Relaxed surfaces of CaAu11Al (C2/m)

Miller indices refer to the conventional cell with roughly a = 5.6 Å, b = 13.4 Å, c = 7.2 Å, beta = 110.0°. A slab's termination, or an adsorbate's site, needn't be the most stable one. Unless it was free, the lattice is the bulk crystal's, which may come from another functional.

A (110) slab (2 Al, 22 Au and 2 Ca atoms), relaxed in RPBE with the first 11 atoms held:
26
Lattice="7.222 0 0 0.9571 7.2493 0 0 0 23.3557" pbc="T T F"
Au 3.35 6.73 9.881
Al 4.568 0.966 9.985
Au 1.436 4.591 9.985
Au 6.743 2.452 10.089
Au 5.985 5.444 10.79
Au 2.393 2.126 10.918
Ca 0 0 12.448
Au 3.611 0 12.448
Au 0.479 3.625 12.448
Au 3.152 4.798 12.438
Au 5.028 2.451 12.459
Au 2.036 5.55 7.242
Au 4.577 6.88 7.288
Au 5.125 1.924 7.641
Au 6.749 4.373 7.69
Ca 1.775 2.064 7.84
Au 4.082 4.235 8.683
Au 7.655 7.085 8.968
Au 2.221 1.588 14.445
Al 3.758 6.097 14.735
Au 6.864 2.493 14.982
Au 1.705 4.399 15.004
Au 4.778 0.662 15.125
Au 4.27 3.475 15.072
Au 6.288 5.274 15.352
Au 1.277 7.058 15.451

A (110) slab with H added as an adsorbate (2 Al, 22 Au, 2 Ca and 1 H atoms), relaxed in RPBE with the first 13 atoms held:
27
Lattice="7.222 0 0 0.9571 7.2493 0 0 0 23.3557" pbc="T T F"
Au 1.277 7.058 6.655
Au 6.288 5.274 6.753
Au 4.778 0.662 6.981
Au 4.27 3.475 7.034
Au 6.864 2.493 7.123
Au 1.705 4.399 7.102
Al 3.758 6.097 7.371
Au 2.221 1.588 7.661
Au 5.028 2.451 9.646
Ca 0 0 9.657
Au 3.611 0 9.657
Au 0.479 3.625 9.657
Au 3.152 4.798 9.668
Au 2.54 2.361 11.195
Au 6.044 5.624 11.372
Al 4.637 0.967 11.942
Au 6.455 2.905 12.133
Au 1.496 4.805 12.084
Au 3.246 7.009 12.243
Au 6.835 0.145 13.02
Au 4.076 4.448 13.479
Ca 1.721 2.31 14.224
Au 4.904 1.885 14.383
Au 6.529 4.239 14.776
Au 1.876 5.527 14.936
Au 4.229 7.033 14.926
H 7.794 4.728 15.883

A (110) slab with H added as an adsorbate (2 Al, 22 Au, 2 Ca and 1 H atoms), relaxed in RPBE with the first 13 atoms held:
27
Lattice="7.222 0 0 0.9571 7.2493 0 0 0 23.3557" pbc="T T F"
Au 1.277 7.058 6.655
Au 6.288 5.274 6.753
Au 4.778 0.662 6.981
Au 4.27 3.475 7.034
Au 6.864 2.493 7.123
Au 1.705 4.399 7.102
Al 3.758 6.097 7.371
Au 2.221 1.588 7.661
Au 5.028 2.451 9.646
Ca 0 0 9.657
Au 3.611 0 9.657
Au 0.479 3.625 9.657
Au 3.152 4.798 9.668
Au 6.029 5.497 11.219
Au 2.643 2.374 11.255
Au 6.905 2.155 11.915
Al 4.645 0.787 12.002
Au 1.361 4.746 12.119
Au 3.042 7.061 12.237
Au 3.9 4.393 13.188
Au 7.764 7.093 13.584
Au 6.499 4.447 14.136
Au 5.087 2.087 14.253
Ca 1.858 2.18 14.352
Au 4.902 6.845 14.391
Au 1.783 5.108 15.137
H 2.273 4.103 16.325

A (110) slab (2 Al, 22 Au and 2 Ca atoms), relaxed in RPBE with the first 13 atoms held:
26
Lattice="7.222 0 0 0.9571 7.2493 0 0 0 23.3557" pbc="T T F"
Au 1.277 7.058 6.655
Au 6.288 5.274 6.753
Au 4.778 0.662 6.981
Au 4.27 3.475 7.034
Au 6.864 2.493 7.123
Au 1.705 4.399 7.102
Al 3.758 6.097 7.371
Au 2.221 1.588 7.661
Au 5.028 2.451 9.646
Ca 0 0 9.657
Au 3.611 0 9.657
Au 0.479 3.625 9.657
Au 3.152 4.798 9.668
Au 2.588 2.344 11.21
Au 5.987 5.444 11.25
Al 4.574 0.816 12.021
Au 6.762 2.375 11.967
Au 1.414 4.715 12.123
Au 3.049 7.008 12.182
Au 4.047 4.407 13.312
Au 7.563 7.114 13.319
Au 5.078 2.072 14.326
Ca 1.803 2.206 14.258
Au 6.717 4.447 14.36
Au 4.629 6.945 14.617
Au 2.053 5.576 14.915

A (110) slab with O added as an adsorbate (2 Al, 22 Au, 2 Ca and 1 O atoms), relaxed in RPBE with the first 13 atoms held:
27
Lattice="7.222 0 0 0.9571 7.2493 0 0 0 23.3557" pbc="T T F"
Au 1.277 7.058 6.655
Au 6.288 5.274 6.753
Au 4.778 0.662 6.981
Au 4.27 3.475 7.034
Au 6.864 2.493 7.123
Au 1.705 4.399 7.102
Al 3.758 6.097 7.371
Au 2.221 1.588 7.661
Au 5.028 2.451 9.646
Ca 0 0 9.657
Au 3.611 0 9.657
Au 0.479 3.625 9.657
Au 3.152 4.798 9.668
Au 5.912 5.333 11.171
Au 2.62 2.356 11.266
Au 6.924 2.197 11.88
Al 4.549 0.797 11.987
Au 2.941 7.005 12.133
Au 1.367 4.657 12.182
Au 7.458 7.059 13.243
Au 3.929 4.524 13.402
Au 5.197 2.259 14.206
Au 6.675 4.548 14.381
Au 4.916 7.052 14.445
Ca 1.688 2.056 14.554
Au 1.833 5.753 15.069
O 2.143 0.188 15.55
